Relaxed structures: I41/amd Sn(100) on P-6m2 NbN(10-11)

3 cells of Sn(100) on 5 of NbN(10-11), with [010] along [1-10-1]; the film is strained by +4.0% and −2.3% in the plane and −1.2% along its normal. The learned potential PET-MAD placed the film on the substrate, for up to three pairs of terminations. DFT then relaxed up to 6 Å on each side of the interface, with the rest of the substrate held and the rest of the film rigid, and the same atoms of each slab alone.

The interface (N35Nb35Sn24), relaxed in r2SCAN+rVV10:
94
Lattice="4.4221 3.8433 0 -5.8961 7.6866 0 0 0 35.84" pbc="T T F"
N 0 2.883 6.559
N 2.948 2.883 6.559
N -4.422 6.727 6.559
N -1.474 6.727 6.559
N 1.474 6.727 6.559
Nb 1.481 1.405 6.805
Nb -2.941 5.249 6.805
Nb 0.007 5.249 6.805
Nb 2.955 5.249 6.805
Nb -1.467 9.092 6.805
N 0.001 0.846 8.384
N -1.473 4.689 8.384
N 1.475 4.69 8.384
N -2.947 8.533 8.384
N 0.001 8.533 8.384
Nb 0.002 3.038 8.681
Nb 2.95 3.038 8.681
Nb -4.42 6.881 8.681
Nb -1.472 6.882 8.681
Nb 1.476 6.882 8.681
N -1.474 2.537 10.296
N 1.474 2.537 10.296
N -2.948 6.381 10.296
N 0 6.381 10.296
N -1.474 10.224 10.296
Nb 0.001 0.904 10.609
Nb -1.473 4.747 10.609
Nb 1.475 4.747 10.609
Nb -2.947 8.59 10.609
Nb 0.001 8.59 10.609
N -2.948 4.238 12.199
N 0 4.238 12.199
N 2.948 4.238 12.199
N -4.422 8.081 12.199
N -1.474 8.081 12.199
Nb -1.474 2.599 12.517
Nb 1.474 2.599 12.517
Nb -2.948 6.442 12.517
Nb 0 6.442 12.517
Nb -1.474 10.285 12.517
N -0.001 2.092 14.107
N -4.42 5.939 14.11
N -1.474 5.939 14.112
N 1.472 5.936 14.108
N -2.947 9.779 14.107
Nb -2.947 4.296 14.425
Nb -0.003 4.295 14.422
Nb 2.945 4.295 14.418
Nb -4.421 8.14 14.421
Nb -1.471 8.141 14.425
N -1.478 3.8 16.023
N 1.47 3.794 16.018
N -2.941 7.656 16.031
N 0.001 7.652 16.026
N -1.472 11.492 16.018
Nb 0.002 2.148 16.332
Nb -4.42 6.007 16.345
Nb 1.472 5.987 16.341
Nb -2.943 9.844 16.338
Nb -1.474 5.996 16.352
N 1.475 1.668 17.814
N -0.013 5.514 17.824
N 2.938 5.492 17.801
N -2.946 5.553 17.82
N -1.465 9.4 17.835
Nb -0.015 0.034 18.252
Nb -1.49 3.824 18.267
Nb 1.452 3.837 18.265
Nb -2.932 7.738 18.262
Nb 0.054 7.705 18.255
Sn 1.214 5.825 20.521
Sn -0.118 2.676 20.623
Sn 2.924 2.759 20.621
Sn -2.512 5.071 20.766
Sn -4.448 7.51 20.794
Sn -1.203 7.861 20.815
Sn -0.484 2.841 23.538
Sn 1.156 5.449 23.499
Sn 2.992 2.797 23.561
Sn -4.551 7.841 23.646
Sn -2.666 5.183 23.683
Sn -0.996 7.768 23.671
Sn -0.02 1.946 26.56
Sn 2.489 3.511 26.56
Sn -1.986 4.508 26.56
Sn 0.523 6.073 26.56
Sn -3.951 7.071 26.56
Sn -1.442 8.636 26.56
Sn -0.907 3.112 29.256
Sn 1.393 4.929 29.258
Sn -2.872 5.674 29.256
Sn -0.572 7.491 29.258
Sn -4.838 8.236 29.256
Sn -2.538 10.053 29.258

The strained slab of I41/amd Sn(100) alone (Sn24), relaxed in r2SCAN+rVV10:
24
Lattice="4.4221 3.8433 0 -5.8961 7.6866 0 0 0 21.6" pbc="T T F"
Sn 0.22 1.662 6.663
Sn 2.242 3.798 6.663
Sn -1.745 4.223 6.66
Sn 0.275 6.361 6.666
Sn -3.706 6.784 6.663
Sn -1.69 8.927 6.662
Sn -0.72 2.884 9.297
Sn 1.214 5.141 9.299
Sn -2.683 5.445 9.298
Sn -0.752 7.705 9.298
Sn -4.648 8.008 9.296
Sn -2.716 10.266 9.3
Sn -0.021 1.948 12.258
Sn 2.488 3.513 12.258
Sn -1.986 4.51 12.258
Sn 0.522 6.075 12.258
Sn -3.952 7.072 12.258
Sn -1.443 8.637 12.258
Sn -0.908 3.113 14.955
Sn 1.392 4.931 14.956
Sn -2.873 5.676 14.955
Sn -0.573 7.493 14.956
Sn -4.839 8.238 14.955
Sn -2.539 10.055 14.956
